Relaxed structures: Fr2HgF2Cl2

Films of Fr2HgF2Cl2 with (100) faces were cut to different thicknesses. Each has the bulk's composition, and bare surfaces. Indices refer to the conventional cell of the ordered crystal (I4/mmm). The in-plane lattice was held at the bulk's, and all atoms relaxed.

Fr2HgF2Cl2 (I4/mmm), relaxed in PBEsol:
{"group": "I4/mmm", "cell": {"a": 4.962, "c": 16.061}, "sites": [["Cl", "4e", 0, 0, 0.1526], ["F", "4c", 0, 0.5, 0], ["Fr", "4e", 0, 0, 0.3786], ["Hg", "2a", 0, 0, 0]]}

Fr2HgF2Cl2 (I4/mmm), relaxed in r2SCAN:
{"group": "I4/mmm", "cell": {"a": 5.002, "c": 16.265}, "sites": [["Cl", "4e", 0, 0, 0.1521], ["F", "4c", 0, 0.5, 0], ["Fr", "4e", 0, 0, 0.3784], ["Hg", "2a", 0, 0, 0]]}

The (100) surface of Fr2HgF2Cl2 (I4/mmm), 5.0 Å film, relaxed in HSE06:
14
Lattice="16.4175 0 0 0 5.0456 0 0 0 15.4807" pbc="T T F"
F 0 0 6.17
Fr 2.093 2.523 6.309
Fr 14.324 2.523 6.309
Cl 5.833 2.523 6.589
Cl 10.584 2.523 6.589
Hg 8.209 2.523 6.942
F 8.209 0 7.318
F 0 2.523 8.163
Hg 0 0 8.539
Cl 2.375 0 8.892
Cl 14.042 0 8.892
Fr 6.116 0 9.172
Fr 10.302 0 9.172
F 8.209 2.523 9.311

The (100) surface of Fr2HgF2Cl2 (I4/mmm), 5.0 Å film, relaxed in PBEsol:
14
Lattice="16.0592 0 0 0 4.9618 0 0 0 15.4807" pbc="T T F"
F 0 0 6.174
Fr 2.042 2.481 6.344
Fr 14.017 2.481 6.344
Cl 5.659 2.481 6.613
Cl 10.401 2.481 6.613
Hg 8.03 2.481 6.93
F 8.03 0 7.254
F 0 2.481 8.227
Hg 0 0 8.551
Cl 2.371 0 8.868
Cl 13.688 0 8.868
Fr 5.988 0 9.136
Fr 10.072 0 9.136
F 8.03 2.481 9.307

The (100) surface of Fr2HgF2Cl2 (I4/mmm), 5.0 Å film, relaxed in r2SCAN:
14
Lattice="16.2678 0 0 0 5.0028 0 0 0 15.4807" pbc="T T F"
F 0 0 6.168
Fr 2.069 2.501 6.295
Fr 14.198 2.501 6.295
Cl 5.743 2.501 6.608
Cl 10.525 2.501 6.608
Hg 8.134 2.501 6.94
F 8.134 0 7.269
F 0 2.501 8.211
Hg 0 0 8.541
Cl 2.391 0 8.873
Cl 13.877 0 8.873
Fr 6.065 0 9.186
Fr 10.203 0 9.186
F 8.134 2.501 9.313

The (100) surface of Fr2HgF2Cl2 (I4/mmm), 7.4 Å film, relaxed in HSE06:
21
Lattice="16.4175 0 0 0 5.0456 0 0 0 17.9614" pbc="T T F"
Cl 5.814 2.523 6.225
Cl 10.603 2.523 6.225
Fr 2.129 2.523 6.565
Hg 8.209 2.523 6.562
Fr 14.288 2.523 6.565
F 0 0 6.65
F 8.209 0 6.895
Hg 0 0 8.981
Cl 2.543 0 8.981
Fr 6.202 0 8.981
Fr 10.216 0 8.981
Cl 13.874 0 8.981
F 0 2.523 8.981
F 8.209 2.523 8.981
F 8.209 0 11.066
F 0 0 11.311
Fr 2.129 2.523 11.397
Hg 8.209 2.523 11.399
Fr 14.288 2.523 11.397
Cl 5.814 2.523 11.736
Cl 10.603 2.523 11.736

The (100) surface of Fr2HgF2Cl2 (I4/mmm), 7.4 Å film, relaxed in PBEsol:
21
Lattice="16.0592 0 0 0 4.9618 0 0 0 17.9614" pbc="T T F"
Cl 5.638 2.481 6.282
Cl 10.421 2.481 6.282
F 0 0 6.62
Fr 2.054 2.481 6.592
Hg 8.03 2.481 6.574
Fr 14.005 2.481 6.592
F 8.03 0 6.88
Hg 0 0 8.981
Cl 2.502 0 8.981
Fr 6.071 0 8.981
Fr 9.989 0 8.981
Cl 13.557 0 8.981
F 0 2.481 8.981
F 8.03 2.481 8.981
F 8.03 0 11.082
F 0 0 11.341
Fr 2.054 2.481 11.369
Hg 8.03 2.481 11.388
Fr 14.005 2.481 11.369
Cl 5.638 2.481 11.679
Cl 10.421 2.481 11.679

The (100) surface of Fr2HgF2Cl2 (I4/mmm), 7.4 Å film, relaxed in r2SCAN:
21
Lattice="16.2678 0 0 0 5.0028 0 0 0 17.9614" pbc="T T F"
Cl 5.721 2.501 6.258
Cl 10.547 2.501 6.258
F 0 0 6.648
Fr 2.09 2.501 6.56
Hg 8.134 2.501 6.568
Fr 14.177 2.501 6.56
F 8.134 0 6.846
Hg 0 0 8.981
Cl 2.551 0 8.981
Fr 6.146 0 8.981
Fr 10.122 0 8.981
Cl 13.717 0 8.981
F 0 2.501 8.981
F 8.134 2.501 8.981
F 8.134 0 11.115
F 0 0 11.313
Fr 2.09 2.501 11.401
Hg 8.134 2.501 11.393
Fr 14.177 2.501 11.401
Cl 5.721 2.501 11.703
Cl 10.547 2.501 11.703

The (100) surface of Fr2HgF2Cl2 (I4/mmm), 9.9 Å film, relaxed in HSE06:
28
Lattice="16.4175 0 0 0 5.0456 0 0 0 20.442" pbc="T T F"
F 0 0 6.429
Fr 2.052 2.523 6.427
Cl 5.849 2.523 6.407
Cl 10.569 2.523 6.407
Fr 14.366 2.523 6.427
Hg 8.209 2.523 6.696
F 8.209 0 7.1
F 0 2.523 8.633
Hg 0 0 8.806
Cl 2.531 0 8.774
Cl 13.886 0 8.774
Fr 6.153 0 9.081
Fr 10.264 0 9.081
F 8.209 2.523 9.288
F 0 0 11.154
Fr 2.056 2.523 11.361
Fr 14.362 2.523 11.361
Hg 8.209 2.523 11.636
Cl 5.678 2.523 11.668
Cl 10.74 2.523 11.668
F 8.209 0 11.809
F 0 2.523 13.342
Hg 0 0 13.746
Cl 2.36 0 14.035
Fr 6.157 0 14.015
Fr 10.26 0 14.015
Cl 14.058 0 14.035
F 8.209 2.523 14.013

The (100) surface of Fr2HgF2Cl2 (I4/mmm), 9.9 Å film, relaxed in PBEsol:
28
Lattice="16.0592 0 0 0 4.9618 0 0 0 20.442" pbc="T T F"
Cl 5.668 2.481 6.428
Cl 10.391 2.481 6.428
F 0 0 6.477
Fr 1.994 2.481 6.522
Fr 14.065 2.481 6.522
Hg 8.03 2.481 6.681
F 8.03 0 7.034
F 0 2.481 8.708
Hg 0 0 8.863
Cl 2.502 0 8.851
Cl 13.557 0 8.851
Fr 6.036 0 9.047
Fr 10.023 0 9.047
F 8.03 2.481 9.218
F 0 0 11.224
Fr 1.993 2.481 11.395
Fr 14.066 2.481 11.395
Cl 5.527 2.481 11.591
Hg 8.03 2.481 11.579
Cl 10.532 2.481 11.591
F 8.03 0 11.734
F 0 2.481 13.408
Hg 0 0 13.761
Fr 6.035 0 13.921
Fr 10.024 0 13.921
Cl 2.362 0 14.014
Cl 13.698 0 14.014
F 8.03 2.481 13.965

The (100) surface of Fr2HgF2Cl2 (I4/mmm), 9.9 Å film, relaxed in r2SCAN:
28
Lattice="16.2678 0 0 0 5.0028 0 0 0 20.442" pbc="T T F"
Fr 2.029 2.501 6.435
Cl 5.754 2.501 6.417
Cl 10.514 2.501 6.417
Fr 14.239 2.501 6.435
F 0 0 6.459
Hg 8.134 2.501 6.699
F 8.134 0 7.027
F 0 2.501 8.677
Hg 0 0 8.835
Cl 2.538 0 8.802
Cl 13.73 0 8.802
Fr 6.109 0 9.072
Fr 10.159 0 9.072
F 8.134 2.501 9.25
F 0 0 11.192
Fr 2.025 2.501 11.37
Fr 14.243 2.501 11.37
Cl 5.596 2.501 11.64
Hg 8.134 2.501 11.607
Cl 10.672 2.501 11.64
F 8.134 0 11.765
F 0 2.501 13.415
Hg 0 0 13.744
Cl 2.38 0 14.025
Fr 6.105 0 14.007
Fr 10.162 0 14.007
Cl 13.888 0 14.025
F 8.134 2.501 13.983

The (100) surface of Fr2HgF2Cl2 (I4/mmm), 12.4 Å film, relaxed in HSE06:
35
Lattice="16.4175 0 0 0 5.0456 0 0 0 22.9227" pbc="T T F"
Cl 5.828 2.523 6.248
Cl 10.59 2.523 6.248
F 0 0 6.518
Fr 2.068 2.523 6.508
Fr 14.349 2.523 6.508
Hg 8.209 2.523 6.572
F 8.209 0 6.92
F 0 2.523 8.84
Hg 0 0 8.928
Cl 2.464 0 8.935
Cl 13.954 0 8.935
Fr 6.185 0 8.956
Fr 10.233 0 8.956
F 8.209 2.523 9.056
F 0 0 11.461
F 8.209 0 11.461
Fr 2.035 2.523 11.461
Cl 5.686 2.523 11.461
Hg 8.209 2.523 11.461
Cl 10.732 2.523 11.461
Fr 14.383 2.523 11.461
F 8.209 2.523 13.867
Hg 0 0 13.995
Cl 2.464 0 13.988
Fr 6.185 0 13.967
Fr 10.233 0 13.967
Cl 13.954 0 13.988
F 0 2.523 14.083
F 8.209 0 16.003
F 0 0 16.405
Fr 2.068 2.523 16.414
Hg 8.209 2.523 16.351
Fr 14.349 2.523 16.414
Cl 5.828 2.523 16.674
Cl 10.59 2.523 16.674

The (100) surface of Fr2HgF2Cl2 (I4/mmm), 12.4 Å film, relaxed in PBEsol:
35
Lattice="16.0592 0 0 0 4.9618 0 0 0 22.9227" pbc="T T F"
Cl 5.651 2.481 6.329
Cl 10.408 2.481 6.329
F 0 0 6.555
Fr 2.014 2.481 6.587
Hg 8.03 2.481 6.602
Fr 14.046 2.481 6.587
F 8.03 0 6.918
F 0 2.481 8.881
Hg 0 0 8.958
Cl 2.456 0 8.974
Fr 6.064 0 8.983
Fr 9.995 0 8.983
Cl 13.603 0 8.974
F 8.03 2.481 9.068
F 0 0 11.461
F 8.03 0 11.461
Fr 1.973 2.481 11.461
Cl 5.526 2.481 11.461
Hg 8.03 2.481 11.461
Cl 10.533 2.481 11.461
Fr 14.086 2.481 11.461
Cl 2.456 0 13.949
Fr 6.064 0 13.939
Fr 9.995 0 13.939
Cl 13.603 0 13.949
F 8.03 2.481 13.854
Hg 0 0 13.965
F 0 2.481 14.042
F 8.03 0 16.005
Fr 2.014 2.481 16.335
Hg 8.03 2.481 16.32
Fr 14.046 2.481 16.335
F 0 0 16.368
Cl 5.651 2.481 16.594
Cl 10.408 2.481 16.594

The (100) surface of Fr2HgF2Cl2 (I4/mmm), 12.4 Å film, relaxed in r2SCAN:
35
Lattice="16.2678 0 0 0 5.0028 0 0 0 22.9227" pbc="T T F"
Cl 5.738 2.501 6.289
Cl 10.53 2.501 6.289
Fr 2.043 2.501 6.525
Fr 14.225 2.501 6.525
F 0 0 6.554
Hg 8.134 2.501 6.586
F 8.134 0 6.875
F 0 2.501 8.859
Hg 0 0 8.952
Cl 2.485 0 8.954
Fr 6.136 0 8.965
Fr 10.132 0 8.965
Cl 13.783 0 8.954
F 8.134 2.501 9.065
F 0 0 11.461
F 8.134 0 11.461
Fr 2.004 2.501 11.461
Cl 5.596 2.501 11.461
Hg 8.134 2.501 11.461
Cl 10.672 2.501 11.461
Fr 14.264 2.501 11.461
F 8.134 2.501 13.858
Hg 0 0 13.971
Cl 2.485 0 13.969
Fr 6.136 0 13.957
Fr 10.132 0 13.957
Cl 13.783 0 13.969
F 0 2.501 14.064
F 8.134 0 16.047
Hg 8.134 2.501 16.337
F 0 0 16.369
Fr 2.043 2.501 16.397
Fr 14.225 2.501 16.397
Cl 5.738 2.501 16.634
Cl 10.53 2.501 16.634
